Relaxed structures: NaMnO4

One point defect at a time was put into NaMnO4: O vacancy (site 2 of 4); O vacancy (site 4 of 4); Na vacancy. The perfect cell has 24 atoms. Its lattice was held, and the atoms relaxed.

NaMnO4 (P21/c), relaxed in r2SCAN:
{"group": "P2_1/c", "cell": {"a": 5.679, "b": 8.354, "c": 8.907, "beta": 127.51}, "sites": [["Mn", "4e", 0.4033, 0.6872, 0.6584], ["Na", "4e", 0.0962, 0.0358, 0.3439], ["O", "4e", 0.2101, 0.6521, 0.0909], ["O", "4e", 0.2413, 0.5612, 0.4906], ["O", "4e", 0.2762, 0.2246, 0.7845], ["O", "4e", 0.4371, 0.6158, 0.8375]]}

NaMnO4 (P21/c), relaxed in PBEsol:
{"group": "P2_1/c", "cell": {"a": 5.742, "b": 8.451, "c": 8.945, "beta": 127.62}, "sites": [["Mn", "4e", 0.3994, 0.6879, 0.6557], ["Na", "4e", 0.1016, 0.038, 0.3474], ["O", "4e", 0.2091, 0.6522, 0.0908], ["O", "4e", 0.2363, 0.5653, 0.4854], ["O", "4e", 0.2824, 0.2254, 0.7867], ["O", "4e", 0.4335, 0.6138, 0.8334]]}

A neutral O vacancy (site 4 of 4) in NaMnO4 (P21/c), 24-atom cell, spin-polarized, relaxed in r2SCAN:
23
Lattice="-5.6789 0 -0.0152 -0.2364 0 -7.0659 0 -8.3545 0" pbc="T T T"
O -1.734 -7.632 -6.953
O -4.761 -0.542 -6.887
O -5.356 -3.047 -6.412
O -3.692 -5.337 -6.059
Na -1.74 -3.995 -5.794
Mn -4.66 -1.708 -5.809
O -3.167 -2.026 -5.345
O -0.341 -5.991 -5.038
Mn -4.461 -5.84 -4.747
Na -1.653 -7.967 -4.605
O -5.709 -1.283 -4.452
O -3.856 -7.251 -4.282
O -4.251 -4.78 -3.588
O -1.287 -3.624 -3.589
Mn -0.763 -2.2 -3.12
O -2.023 -1.25 -2.715
O -0.517 -7.241 -2.261
Na -4.112 -0.203 -2.122
O -5.32 -2.263 -1.995
O -2.969 -6.506 -1.697
Na -4.46 -4.426 -1.217
Mn -1.48 -6.651 -1.13
O -0.938 -5.209 -0.682

A neutral O vacancy (site 4 of 4) in NaMnO4 (P21/c), 24-atom cell, spin-polarized, relaxed in PBEsol:
23
Lattice="-5.7417 0 -0.025 -0.2512 0 -7.0865 0 -8.4506 0" pbc="T T T"
O -1.732 -7.714 -6.955
O -4.757 -0.59 -6.906
O -5.465 -3.086 -6.501
O -3.738 -5.376 -6.067
Na -1.751 -4.091 -5.779
Mn -4.75 -1.782 -5.848
O -3.28 -2.16 -5.35
O -0.327 -6.043 -5.035
Mn -4.502 -5.901 -4.755
Na -1.646 -7.989 -4.595
O -5.822 -1.334 -4.539
O -3.893 -7.323 -4.304
O -4.284 -4.85 -3.581
O -1.28 -3.647 -3.564
Mn -0.795 -2.185 -3.16
O -2.051 -1.237 -2.75
O -0.548 -7.331 -2.273
O -5.386 -2.215 -2.056
Na -4.165 -0.174 -2.117
O -2.997 -6.595 -1.668
Na -4.564 -4.444 -1.267
Mn -1.494 -6.734 -1.121
O -0.946 -5.284 -0.684

A neutral O vacancy (site 4 of 4) in NaMnO4 (P21/c), 24-atom cell, spin-polarized, relaxed in HSE06:
23
Lattice="-6.0463 0 -0.2203 -0.5069 0 -7.0594 0 -8.6094 0" pbc="T T T"
O -5.192 -0.75 -7.159
O -2.035 -7.804 -6.846
O -6.104 -3.137 -6.652
O -4.101 -5.456 -6.089
Mn -5.29 -1.869 -6.061
Na -2.172 -4.029 -5.874
O -3.911 -2.344 -5.467
O -6.355 -6.249 -5.123
Mn -4.82 -6.059 -4.819
O -6.367 -1.261 -4.799
Na -1.812 -8.018 -4.479
O -4.154 -7.454 -4.448
O -1.533 -3.553 -3.704
O -4.632 -5.068 -3.611
Mn -1.007 -2.146 -3.237
O -2.245 -1.185 -2.845
O -5.927 -2.195 -2.343
Na -4.388 -0.216 -2.325
O -0.388 -7.501 -2.072
O -2.886 -6.949 -1.797
Na -5.149 -4.332 -1.492
Mn -1.479 -6.926 -1.083
O -1.093 -5.426 -0.702

A neutral Na vacancy in NaMnO4 (P21/c), 24-atom cell, spin-polarized, relaxed in r2SCAN:
23
Lattice="-5.6789 0 -0.0152 -0.2364 0 -7.0659 0 -8.3545 0" pbc="T T T"
O -1.732 -7.939 -6.981
O -5.271 -2.894 -6.514
Mn -4.548 -1.533 -6.041
O -3.607 -5.098 -5.905
Na -1.667 -3.709 -5.93
O -3.083 -1.88 -5.538
O -0.299 -6.002 -5.249
O -5.378 -0.894 -4.849
Mn -4.457 -5.733 -4.714
O -3.808 -7.094 -4.259
O -1.629 -3.683 -3.617
O -4.53 -4.741 -3.486
O -2.21 -1.308 -2.735
Na -4.388 -0.452 -2.654
Mn -1.484 -2.676 -2.399
O -0.467 -7.29 -2.21
O -5.613 -2.425 -2.122
O -2.746 -6.294 -1.474
Na -4.274 -4.369 -1.145
O -2.172 -3.333 -1.104
Mn -1.327 -6.797 -0.979
O -0.515 -5.545 -0.243
O -4.229 -0.527 -0.209

A neutral Na vacancy in NaMnO4 (P21/c), 24-atom cell, spin-polarized, relaxed in PBEsol:
23
Lattice="-5.7417 0 -0.025 -0.2512 0 -7.0865 0 -8.4506 0" pbc="T T T"
O -1.738 -7.97 -6.959
O -5.291 -2.944 -6.597
Mn -4.548 -1.596 -6.084
Na -1.647 -3.848 -5.97
O -3.71 -5.049 -5.894
O -3.07 -1.976 -5.629
O -0.31 -5.959 -5.194
O -5.344 -0.986 -4.852
Mn -4.546 -5.736 -4.699
O -3.893 -7.13 -4.316
O -1.559 -3.635 -3.674
O -4.566 -4.784 -3.425
O -2.308 -1.348 -2.682
Na -4.424 -0.356 -2.654
Mn -1.501 -2.689 -2.398
O -0.536 -7.427 -2.231
O -5.716 -2.355 -2.077
O -2.864 -6.494 -1.51
Na -4.299 -4.546 -1.112
O -2.176 -3.455 -1.148
Mn -1.397 -6.882 -1.012
O -0.658 -5.56 -0.385
O -4.239 -0.552 -0.202

A neutral Na vacancy in NaMnO4 (P21/c), 24-atom cell, spin-polarized, relaxed in HSE06:
23
Lattice="-6.0463 0 -0.2203 -0.5069 0 -7.0594 0 -8.6094 0" pbc="T T T"
O -5.874 -2.947 -6.839
O -2.008 -8.02 -6.668
Mn -5.112 -1.618 -6.376
Na -2.022 -3.693 -6.13
O -4.058 -5.147 -5.86
O -3.663 -1.99 -5.888
O -0.385 -6.078 -5.161
O -5.899 -0.954 -5.191
Mn -4.952 -5.869 -4.774
O -4.33 -7.258 -4.417
O -1.83 -3.661 -3.831
O -5.045 -4.997 -3.471
Na -4.81 -0.582 -3.015
O -2.622 -1.444 -2.809
Mn -1.762 -2.736 -2.563
O -0.267 -2.342 -2.269
O -0.485 -7.666 -1.95
O -2.661 -6.476 -1.308
O -2.352 -3.535 -1.312
Na -4.419 -4.634 -1.171
Mn -1.294 -7.016 -0.792
O -4.517 -0.62 -0.533
O -0.408 -5.748 -0.145
